Relaxed structures: amorphous Al0.8Ho0.2O1.5 on GaN

The learned potential PET-MAD made the insulator by melting and quenching. DFT then relaxed each cell, the stacks only partly.

A periodic stack with two interfaces, and hydrogen caps where the channel is cut (Al40Ga120H18Ho10N120O84), relaxed in r2SCAN:
392
Lattice="9.5674 5.5237 0 -9.5674 5.5237 0 0 0 46.1604" pbc="T T T"
Ga -0.019 5.451 0.004
Ga 4.73 8.31 0.004
Ga -3.233 5.539 0.092
Ga 3.16 5.516 0.084
Ga 6.367 5.501 0.318
N -0.019 1.816 0.524
N -6.371 7.338 0.629
N -0.045 7.306 0.64
N 6.344 7.361 0.62
N -1.582 10.111 0.589
N 1.557 10.081 0.578
N -4.816 4.609 0.683
N -1.628 4.595 0.659
N 1.574 4.561 0.687
N 4.768 4.586 0.667
N -3.216 7.383 0.674
N 3.168 7.371 0.653
Ga 0.004 1.834 2.525
Ga 1.591 10.12 2.54
Ga -3.194 1.864 2.618
Ga -4.796 4.612 2.603
Ga -1.594 4.608 2.6
Ga 1.585 4.59 2.604
Ga 4.766 4.588 2.636
Ga -6.378 7.357 2.571
Ga -3.194 7.37 2.602
Ga -0.002 7.354 2.583
Ga 3.182 7.374 2.593
Ga -1.565 10.117 2.594
N 0 0 3.237
N -4.784 2.762 3.237
N -1.595 2.762 3.237
N 1.595 2.762 3.237
N 4.784 2.762 3.237
N -6.378 5.524 3.237
N -3.189 5.524 3.237
N 0 5.524 3.237
N 3.189 5.524 3.237
N 6.378 5.524 3.237
N -1.595 8.286 3.237
N 1.595 8.286 3.237
Ga 0 0 5.194
Ga -4.784 2.762 5.194
Ga -1.595 2.762 5.194
Ga 1.595 2.762 5.194
Ga 4.784 2.762 5.194
Ga -6.378 5.524 5.194
Ga -3.189 5.524 5.194
Ga 0 5.524 5.194
Ga 3.189 5.524 5.194
Ga 6.378 5.524 5.194
Ga -1.595 8.286 5.194
Ga 1.595 8.286 5.194
N -3.189 1.841 5.835
N 0 1.841 5.835
N 3.189 1.841 5.835
N -7.973 4.603 5.835
N -4.784 4.603 5.835
N -1.595 4.603 5.835
N 1.595 4.603 5.835
N 4.784 4.603 5.835
N 7.973 4.603 5.835
N -3.189 7.365 5.835
N 0 7.365 5.835
N 3.189 7.365 5.835
Ga -3.189 1.841 7.792
Ga 0 1.841 7.792
Ga 3.189 1.841 7.792
Ga -7.973 4.603 7.792
Ga -4.784 4.603 7.792
Ga -1.595 4.603 7.792
Ga 1.595 4.603 7.792
Ga 4.784 4.603 7.792
Ga 7.973 4.603 7.792
Ga -3.189 7.365 7.792
Ga 0 7.365 7.792
Ga 3.189 7.365 7.792
N 0 0 8.432
N -4.784 2.762 8.432
N -1.595 2.762 8.432
N 1.595 2.762 8.432
N 4.784 2.762 8.432
N -6.378 5.524 8.432
N -3.189 5.524 8.432
N 0 5.524 8.432
N 3.189 5.524 8.432
N 6.378 5.524 8.432
N -1.595 8.286 8.432
N 1.595 8.286 8.432
Ga 0 0 10.389
Ga -4.784 2.762 10.389
Ga -1.595 2.762 10.389
Ga 1.595 2.762 10.389
Ga 4.784 2.762 10.389
Ga -6.378 5.524 10.389
Ga -3.189 5.524 10.389
Ga 0 5.524 10.389
Ga 3.189 5.524 10.389
Ga 6.378 5.524 10.389
Ga -1.595 8.286 10.389
Ga 1.595 8.286 10.389
N -3.189 1.841 11.029
N 0 1.841 11.029
N 3.189 1.841 11.029
N -7.973 4.603 11.029
N -4.784 4.603 11.029
N -1.595 4.603 11.029
N 1.595 4.603 11.029
N 4.784 4.603 11.029
N 7.973 4.603 11.029
N -3.189 7.365 11.029
N 0 7.365 11.029
N 3.189 7.365 11.029
H -3.189 1.841 12.049
H 0 1.841 12.049
H 3.189 1.841 12.049
H -7.973 4.603 12.049
H -1.595 4.603 12.049
H 4.784 4.603 12.049
H -3.189 7.365 12.049
H 0 7.365 12.049
H 3.189 7.365 12.049
H -3.189 1.841 16.009
H 0 1.841 16.009
H 3.189 1.841 16.009
H -7.973 4.603 16.009
H -1.595 4.603 16.009
H 4.784 4.603 16.009
H -3.189 7.365 16.009
H 0 7.365 16.009
H 3.189 7.365 16.009
N -3.189 1.841 17.029
N 0 1.841 17.029
N 3.189 1.841 17.029
N -7.973 4.603 17.029
N -4.784 4.603 17.029
N -1.595 4.603 17.029
N 1.595 4.603 17.029
N 4.784 4.603 17.029
N 7.973 4.603 17.029
N -3.189 7.365 17.029
N 0 7.365 17.029
N 3.189 7.365 17.029
Ga 0 0 17.669
Ga -4.784 2.762 17.669
Ga -1.595 2.762 17.669
Ga 1.595 2.762 17.669
Ga 4.784 2.762 17.669
Ga -6.378 5.524 17.669
Ga -3.189 5.524 17.669
Ga 0 5.524 17.669
Ga 3.189 5.524 17.669
Ga 6.378 5.524 17.669
Ga -1.595 8.286 17.669
Ga 1.595 8.286 17.669
N 0 0 19.626
N -4.784 2.762 19.626
N -1.595 2.762 19.626
N 1.595 2.762 19.626
N 4.784 2.762 19.626
N -6.378 5.524 19.626
N -3.189 5.524 19.626
N 0 5.524 19.626
N 3.189 5.524 19.626
N 6.378 5.524 19.626
N -1.595 8.286 19.626
N 1.595 8.286 19.626
Ga -3.189 1.841 20.266
Ga 0 1.841 20.266
Ga 3.189 1.841 20.266
Ga -7.973 4.603 20.266
Ga -4.784 4.603 20.266
Ga -1.595 4.603 20.266
Ga 1.595 4.603 20.266
Ga 4.784 4.603 20.266
Ga 7.973 4.603 20.266
Ga -3.189 7.365 20.266
Ga 0 7.365 20.266
Ga 3.189 7.365 20.266
N -3.189 1.841 22.223
N 0 1.841 22.223
N 3.189 1.841 22.223
N -7.973 4.603 22.223
N -4.784 4.603 22.223
N -1.595 4.603 22.223
N 1.595 4.603 22.223
N 4.784 4.603 22.223
N 7.973 4.603 22.223
N -3.189 7.365 22.223
N 0 7.365 22.223
N 3.189 7.365 22.223
Ga 0 0 22.863
Ga -4.784 2.762 22.863
Ga -1.595 2.762 22.863
Ga 1.595 2.762 22.863
Ga 4.784 2.762 22.863
Ga -6.378 5.524 22.863
Ga -3.189 5.524 22.863
Ga 0 5.524 22.863
Ga 3.189 5.524 22.863
Ga 6.378 5.524 22.863
Ga -1.595 8.286 22.863
Ga 1.595 8.286 22.863
N 0 0 24.82
N -4.784 2.762 24.82
N -1.595 2.762 24.82
N 1.595 2.762 24.82
N 4.784 2.762 24.82
N -6.378 5.524 24.82
N -3.189 5.524 24.82
N 0 5.524 24.82
N 3.189 5.524 24.82
N 6.378 5.524 24.82
N -1.595 8.286 24.82
N 1.595 8.286 24.82
Ga -0.022 1.843 25.432
Ga 1.602 4.612 25.418
Ga -6.368 7.364 25.443
Ga -3.188 1.854 25.5
Ga -7.952 4.602 25.477
Ga -4.77 4.605 25.544
Ga -1.594 4.596 25.461
Ga 4.784 4.618 25.453
Ga 7.964 4.601 25.469
Ga -3.186 7.359 25.483
Ga 0.002 7.369 25.481
Ga 3.191 7.372 25.507
N 1.632 4.606 27.328
N -0.041 1.832 27.36
N -3.178 1.889 27.438
N 3.227 1.883 27.383
N -7.889 4.63 27.434
N -1.56 4.593 27.373
N 4.8 4.674 27.384
N 0 7.382 27.436
N -1.592 10.125 27.43
N -3.192 7.376 27.457
N 3.184 7.381 27.48
N -4.723 4.64 27.577
Ga 1.566 2.761 27.859
Ga -9.545 5.524 27.935
Ga 4.803 2.854 27.987
Ga 0.031 5.512 27.995
Ga 3.173 5.526 28.035
Ga -1.588 2.785 28.131
Ga -6.315 5.605 28.13
Ga 6.402 5.586 28.079
Ga -1.606 8.282 28.081
Ga 1.597 8.302 28.126
Ga -4.764 2.75 28.229
Ga -3.051 5.538 28.159
O 1.35 2.6 29.685
O 0.296 5.082 29.731
O -9.344 5.395 29.795
O 4.849 3.173 29.852
O 3.093 5.213 29.937
O -2.281 5.748 29.871
O 6.191 5.675 29.886
O -1.672 2.937 29.972
O -6.426 6.179 29.992
O 4.698 8.125 30.028
O -1.571 8.394 29.974
O 1.358 8.379 29.968
Al 1.412 1.009 30.477
Al -0.088 9.268 30.527
Al 1.7 4.13 30.567
Al 4.792 4.876 30.59
Al -1.105 4.455 30.775
Al -5.477 7.479 30.904
Al -2.433 7.114 31.017
Ho -3.113 1.987 31.525
Ho 3.083 7.825 31.513
O 2.897 3.016 31.697
O -4.068 6.841 31.662
O 0.509 4.242 31.877
O 4.899 5.685 32.124
O 1.242 0.969 32.187
O -2.172 4.42 32.23
O -0.297 9.597 32.179
O -7.021 4.12 32.52
O -1.408 7.086 32.489
O -4.709 2.765 32.684
Ho -4.863 4.863 33.139
O 2.421 6.203 33.059
Al 1.049 10.394 33.111
Al 2.178 2.154 33.193
O -1.488 1.197 33.299
Al 1.2 4.957 33.296
Al -1.813 5.633 33.496
O -2.611 9.362 33.598
Al -1.014 8.527 33.65
Al 4.151 5.791 33.814
O -5.974 6.785 33.758
Al 7.118 5.475 34.075
O 1.662 3.521 34.245
O -0.204 5.382 34.277
O -3.301 5.761 34.386
O 0.514 9.183 34.369
O 4.167 4.155 34.471
O 5.721 6.256 34.647
O 1.157 0.885 34.674
Ho -3.936 7.962 34.819
Al -0.574 1.433 34.859
O -5.963 4.504 35.063
O -1.576 7.672 35.199
Ho 2.191 8.259 35.342
Al -6.676 6.229 35.432
O 3.501 6.568 35.429
O -1.056 2.972 35.644
O 8.078 5.596 35.642
Al -0.02 4.393 35.739
Al 3.038 3.858 35.785
O 3.642 2.22 36.103
O -3.987 3.111 36.128
Al 5.089 6.968 36.133
Al -2.494 3.901 36.645
O 1.491 4.478 36.56
Al -0.986 7.123 36.74
O 6.076 3.578 36.804
Al -5.275 4.331 36.813
O -1.21 5.306 36.751
Al 7.126 4.997 37.011
O 0.684 7.649 37.01
O -6.666 5.517 37.066
O -3.731 5.128 37.449
O 3.196 8.498 37.378
O 6.113 6.399 37.552
O 3.64 4.299 37.684
Al 4.908 3.169 38.104
Al 1.993 4.199 38.245
O -2.005 3.382 38.297
O -1.865 7.271 38.34
Al 1.677 8.383 38.261
O -1.48 10.069 38.378
O 1.256 2.637 38.636
Al -2.45 5.513 38.671
Al -2.844 1.928 38.935
Ho -7.152 6.356 38.889
O 1.045 9.94 38.896
O -5.299 7.307 38.961
Al -1.988 8.724 39.38
O 1.382 5.026 39.605
O -1.381 1.264 39.742
O -3.685 8.85 39.739
Al -0.457 10.776 39.74
O -1.159 5.292 39.911
O -3.959 2.678 40.002
Ho -0.299 3.262 39.968
O 1.732 7.817 39.987
O -6.144 4.679 40.056
O -3.562 5.708 40.183
Al -4.543 4.202 40.499
Al -4.461 7.36 40.572
Al 1.874 9.587 40.565
Al 1.222 6.294 40.761
O -0.976 9.319 40.76
O -8.628 5.738 40.872
Al -1.83 6.003 41.368
O -5.868 7.595 41.691
O -0.179 6.768 41.872
O -3 7.288 41.965
O 2.175 5.616 42.115
O 0.335 2.897 42.153
O -4.636 4.268 42.276
O 2.021 9.369 42.342
O -1.952 4.568 42.4
Ho -0.227 8.82 42.837
Ho 1.472 0.935 42.86
Ho 3.235 3.728 42.963
Al -0.592 3.841 43.283
Al -6.048 3.994 43.306
Al -3.328 4.089 43.504
Al 1.59 6.144 43.67
Al -3.275 7.374 43.684
O 0.018 10.815 44.108
O 1.895 2.642 44.288
O 4.968 2.872 44.289
O -1.894 3.103 44.333
O 0.205 5.119 44.307
O -6.541 5.383 44.274
O 1.333 7.767 44.325
O -1.779 8.145 44.311
O -4.794 3.134 44.362
O -3.356 5.704 44.402
O 3.051 5.454 44.456
Ga 0.008 11.011 45.942
Ga -1.632 2.768 46.134
Ga 1.628 2.75 46.089
Ga 4.763 2.751 46.13
Ga -6.399 5.504 46.095
Ga -1.616 8.24 46.147
Ga 1.543 8.218 46.117

A periodic stack with two interfaces, and hydrogen caps where the channel is cut (Al40Ga120H18Ho10N120O84), relaxed in r2SCAN:
392
Lattice="9.5674 5.5237 0 -9.5674 5.5237 0 0 0 45.9714" pbc="T T T"
Ga -4.774 2.838 0.145
Ga -1.523 2.808 0.058
Ga 1.611 2.775 0.073
Ga -3.176 5.549 0.103
N -3.15 1.9 0.643
N -7.995 4.636 0.57
N 7.962 4.639 0.577
N 1.606 4.669 0.583
N -3.211 7.4 0.624
N -0.009 7.409 0.611
N 3.18 7.426 0.644
N 0.02 1.853 0.699
N 3.214 1.881 0.666
N -1.567 4.649 0.683
N -4.773 4.659 0.716
N 4.814 4.674 0.664
Ga -7.978 4.606 2.549
Ga -3.179 1.845 2.602
Ga 0.004 1.837 2.616
Ga -4.786 4.615 2.632
Ga -1.587 4.61 2.617
Ga 1.596 4.616 2.572
Ga 4.789 4.61 2.592
Ga 7.973 4.61 2.563
Ga -6.368 7.367 2.594
Ga -3.195 7.376 2.584
Ga 0.001 7.372 2.569
Ga 3.178 7.372 2.593
N 0 0 3.237
N -4.784 2.762 3.237
N -1.595 2.762 3.237
N 1.595 2.762 3.237
N 4.784 2.762 3.237
N -6.378 5.524 3.237
N -3.189 5.524 3.237
N 0 5.524 3.237
N 3.189 5.524 3.237
N 6.378 5.524 3.237
N -1.595 8.286 3.237
N 1.595 8.286 3.237
Ga 0 0 5.194
Ga -4.784 2.762 5.194
Ga -1.595 2.762 5.194
Ga 1.595 2.762 5.194
Ga 4.784 2.762 5.194
Ga -6.378 5.524 5.194
Ga -3.189 5.524 5.194
Ga 0 5.524 5.194
Ga 3.189 5.524 5.194
Ga 6.378 5.524 5.194
Ga -1.595 8.286 5.194
Ga 1.595 8.286 5.194
N -3.189 1.841 5.835
N 0 1.841 5.835
N 3.189 1.841 5.835
N -7.973 4.603 5.835
N -4.784 4.603 5.835
N -1.595 4.603 5.835
N 1.595 4.603 5.835
N 4.784 4.603 5.835
N 7.973 4.603 5.835
N -3.189 7.365 5.835
N 0 7.365 5.835
N 3.189 7.365 5.835
Ga -3.189 1.841 7.792
Ga 0 1.841 7.792
Ga 3.189 1.841 7.792
Ga -7.973 4.603 7.792
Ga -4.784 4.603 7.792
Ga -1.595 4.603 7.792
Ga 1.595 4.603 7.792
Ga 4.784 4.603 7.792
Ga 7.973 4.603 7.792
Ga -3.189 7.365 7.792
Ga 0 7.365 7.792
Ga 3.189 7.365 7.792
N 0 0 8.432
N -4.784 2.762 8.432
N -1.595 2.762 8.432
N 1.595 2.762 8.432
N 4.784 2.762 8.432
N -6.378 5.524 8.432
N -3.189 5.524 8.432
N 0 5.524 8.432
N 3.189 5.524 8.432
N 6.378 5.524 8.432
N -1.595 8.286 8.432
N 1.595 8.286 8.432
Ga 0 0 10.389
Ga -4.784 2.762 10.389
Ga -1.595 2.762 10.389
Ga 1.595 2.762 10.389
Ga 4.784 2.762 10.389
Ga -6.378 5.524 10.389
Ga -3.189 5.524 10.389
Ga 0 5.524 10.389
Ga 3.189 5.524 10.389
Ga 6.378 5.524 10.389
Ga -1.595 8.286 10.389
Ga 1.595 8.286 10.389
N -3.189 1.841 11.029
N 0 1.841 11.029
N 3.189 1.841 11.029
N -7.973 4.603 11.029
N -4.784 4.603 11.029
N -1.595 4.603 11.029
N 1.595 4.603 11.029
N 4.784 4.603 11.029
N 7.973 4.603 11.029
N -3.189 7.365 11.029
N 0 7.365 11.029
N 3.189 7.365 11.029
H -3.189 1.841 12.049
H 0 1.841 12.049
H 3.189 1.841 12.049
H -7.973 4.603 12.049
H -1.595 4.603 12.049
H 4.784 4.603 12.049
H -3.189 7.365 12.049
H 0 7.365 12.049
H 3.189 7.365 12.049
H -3.189 1.841 16.009
H 0 1.841 16.009
H 3.189 1.841 16.009
H -7.973 4.603 16.009
H -1.595 4.603 16.009
H 4.784 4.603 16.009
H -3.189 7.365 16.009
H 0 7.365 16.009
H 3.189 7.365 16.009
N -3.189 1.841 17.029
N 0 1.841 17.029
N 3.189 1.841 17.029
N -7.973 4.603 17.029
N -4.784 4.603 17.029
N -1.595 4.603 17.029
N 1.595 4.603 17.029
N 4.784 4.603 17.029
N 7.973 4.603 17.029
N -3.189 7.365 17.029
N 0 7.365 17.029
N 3.189 7.365 17.029
Ga 0 0 17.669
Ga -4.784 2.762 17.669
Ga -1.595 2.762 17.669
Ga 1.595 2.762 17.669
Ga 4.784 2.762 17.669
Ga -6.378 5.524 17.669
Ga -3.189 5.524 17.669
Ga 0 5.524 17.669
Ga 3.189 5.524 17.669
Ga 6.378 5.524 17.669
Ga -1.595 8.286 17.669
Ga 1.595 8.286 17.669
N 0 0 19.626
N -4.784 2.762 19.626
N -1.595 2.762 19.626
N 1.595 2.762 19.626
N 4.784 2.762 19.626
N -6.378 5.524 19.626
N -3.189 5.524 19.626
N 0 5.524 19.626
N 3.189 5.524 19.626
N 6.378 5.524 19.626
N -1.595 8.286 19.626
N 1.595 8.286 19.626
Ga -3.189 1.841 20.266
Ga 0 1.841 20.266
Ga 3.189 1.841 20.266
Ga -7.973 4.603 20.266
Ga -4.784 4.603 20.266
Ga -1.595 4.603 20.266
Ga 1.595 4.603 20.266
Ga 4.784 4.603 20.266
Ga 7.973 4.603 20.266
Ga -3.189 7.365 20.266
Ga 0 7.365 20.266
Ga 3.189 7.365 20.266
N -3.189 1.841 22.223
N 0 1.841 22.223
N 3.189 1.841 22.223
N -7.973 4.603 22.223
N -4.784 4.603 22.223
N -1.595 4.603 22.223
N 1.595 4.603 22.223
N 4.784 4.603 22.223
N 7.973 4.603 22.223
N -3.189 7.365 22.223
N 0 7.365 22.223
N 3.189 7.365 22.223
Ga 0 0 22.863
Ga -4.784 2.762 22.863
Ga -1.595 2.762 22.863
Ga 1.595 2.762 22.863
Ga 4.784 2.762 22.863
Ga -6.378 5.524 22.863
Ga -3.189 5.524 22.863
Ga 0 5.524 22.863
Ga 3.189 5.524 22.863
Ga 6.378 5.524 22.863
Ga -1.595 8.286 22.863
Ga 1.595 8.286 22.863
N 0 0 24.82
N -4.784 2.762 24.82
N -1.595 2.762 24.82
N 1.595 2.762 24.82
N 4.784 2.762 24.82
N -6.378 5.524 24.82
N -3.189 5.524 24.82
N 0 5.524 24.82
N 3.189 5.524 24.82
N 6.378 5.524 24.82
N -1.595 8.286 24.82
N 1.595 8.286 24.82
Ga -4.788 4.588 25.442
Ga -1.588 4.6 25.439
Ga -3.195 7.368 25.437
Ga 0.003 7.365 25.44
Ga 0.016 1.838 25.467
Ga 3.178 1.835 25.486
Ga 1.589 4.6 25.484
Ga 4.783 4.594 25.473
Ga 7.966 4.603 25.48
Ga 6.381 7.346 25.492
Ga 3.189 7.368 25.505
Ga 1.582 10.124 25.471
N 0.044 1.813 27.398
N -4.788 4.512 27.377
N 4.751 4.517 27.418
N -1.602 4.568 27.369
N 1.554 4.592 27.427
N -3.222 7.328 27.372
N -0.008 7.358 27.351
N -1.633 10.08 27.442
N 1.54 10.105 27.41
N -6.418 7.293 27.456
N 6.405 7.251 27.484
N 3.198 7.359 27.498
Ga -3.198 5.468 27.91
Ga -1.538 2.727 28.001
Ga -6.401 5.417 28.012
Ga -0.041 5.544 28.036
Ga -4.826 8.197 28.045
Ga -1.607 8.221 27.988
Ga 1.582 2.766 28.148
Ga 6.319 5.377 28.141
Ga 3.156 5.476 28.081
Ga 9.518 5.517 28.073
Ga 4.847 8.21 28.103
Ga 1.556 8.272 28.083
O -3.47 5.542 29.749
O -1.25 2.801 29.792
O -6.333 4.904 29.808
O 3.331 5.347 29.842
O -0.227 5.832 29.829
O -1.796 7.95 29.828
O 9.296 5.53 29.905
O -4.84 7.803 29.933
O 1.152 8.408 29.863
O -4.179 2.885 29.992
O 1.758 2.969 29.984
O 6.208 4.955 30.059
Al -4.74 4.533 30.451
Al -3.22 7.13 30.496
Al -0.124 7.49 30.739
Al -2.584 2.462 30.861
Al 3.18 2.458 30.918
Al 7.905 5.01 30.925
Al 4.538 5.126 31.001
Ho -0.018 4.183 31.236
Ho 1.4 10.155 31.196
O -0.633 9.264 31.711
O 7.204 6.471 31.794
O -2.171 3.775 31.913
O -7.125 6.672 31.898
O 4.061 3.637 32.022
O 0.856 6.556 31.979
O -2.735 6.711 32.101
O -4.736 4.907 32.155
O 4.159 6.389 32.22
Al 2.443 6.847 32.663
O 2.569 8.682 32.675
O 0.933 3.283 33.028
Al -2.97 4.901 33.001
Al 1.877 1.848 33.419
Al -5.626 3.999 33.359
O -1.259 5.424 33.683
Ho 5.861 6.52 33.715
Al -2.229 7.149 33.747
Al 4.408 3.399 33.818
O -3.993 3.289 33.856
O -3.42 8.604 34.023
O -8.496 6.11 34.381
O 2.189 6.231 34.402
O 3.23 2.264 34.466
O -3.454 5.985 34.493
O 4.511 4.956 34.592
O 7.701 5.563 34.559
O -1.11 8.185 34.688
Ho 0.194 4.409 34.787
O -6.042 4.241 35.085
Al -2.28 9.458 35.085
Al -0.467 0.86 35.22
Ho 0.891 7.707 35.454
Al -4.595 3.278 35.565
O -0.438 2.551 35.729
Al 3.559 6.06 35.74
O 4.985 7.107 35.66
Al -3.492 5.756 36.186
Ho -7.106 5.98 36.277
O 0.011 5.878 36.396
O -3.397 4.054 36.569
O 2.627 7.379 36.718
O -0.068 0.166 36.843
O 6.995 4.139 36.852
O -5.042 6.182 36.875
O 3.779 4.888 37.143
O 1.696 2.344 37.317
O -0.115 8.331 37.314
O -2.599 6.592 37.527
Al -0.335 1.996 37.591
O -2.077 1.856 37.662
Al 5.447 4.295 37.716
Al -0.787 6.729 37.698
Al 2.88 3.503 37.908
Al -0.87 9.797 37.89
Al -3.174 3.091 38.076
O -7.335 4.429 38.108
O 4.532 2.858 38.239
Al 2.919 8.305 38.171
Al -4.281 6.828 38.318
O 4.687 8.193 38.405
O 2.057 4.183 39.344
O 5.836 4.899 39.276
O -0.232 2.592 39.389
O -0.17 6.336 39.363
O -1.69 8.806 39.415
O -0.288 10.752 39.391
O -2.672 3.895 39.556
Al -8.051 5.167 39.592
O 2.481 7.274 39.584
O -4.519 5.924 39.732
Ho 4.807 6.652 39.941
O -7.281 6.765 39.876
Al 1.498 5.801 39.969
Al 1.328 2.693 40.16
Al 7.464 5.042 40.153
O 6.895 6.798 40.329
Al -1.063 7.508 40.44
Al -1.629 2.672 40.639
Al -3.19 5.103 40.79
O -7.117 4.534 40.968
Al -5.852 6.095 40.983
O -2.411 6.706 41.238
O 2.043 5.7 41.62
O -5.489 7.757 41.713
O 0.067 7.814 41.747
O -1.934 4.123 41.819
O 1.112 2.945 41.858
O 7.266 4.518 41.877
O -4.619 4.98 41.92
O 4.409 7.212 41.94
Ho 2.325 8.02 41.92
O -1.014 1.574 42.058
Ho -3.449 8.183 42.554
Ho 2.885 3.811 42.84
Al 7.848 5.781 42.994
Al 0.206 2.136 43.255
Al -1.605 4.587 43.458
Al 4.835 6.772 43.544
Al -0.187 7.464 43.457
Al -4.715 4.601 43.599
O -0.369 5.762 44.039
O 6.384 5.998 44.048
O 1.367 8.079 44.045
O -0.275 0.41 44.084
O 4.772 3.128 44.142
O 3.541 5.729 44.142
O -1.661 8.21 44.08
O 1.619 2.683 44.238
O -4.745 2.9 44.234
O -1.076 3.106 44.241
O -3.126 5.213 44.203
O -6.106 5.39 44.195
Ga -0.01 0.058 45.899
Ga 4.766 2.835 45.927
Ga -0.01 5.572 45.949
Ga -1.634 8.312 45.943
Ga 1.597 8.32 45.879
Ga -6.375 5.578 45.953
Ga 3.232 5.588 45.96
Ga 6.382 5.59 45.953
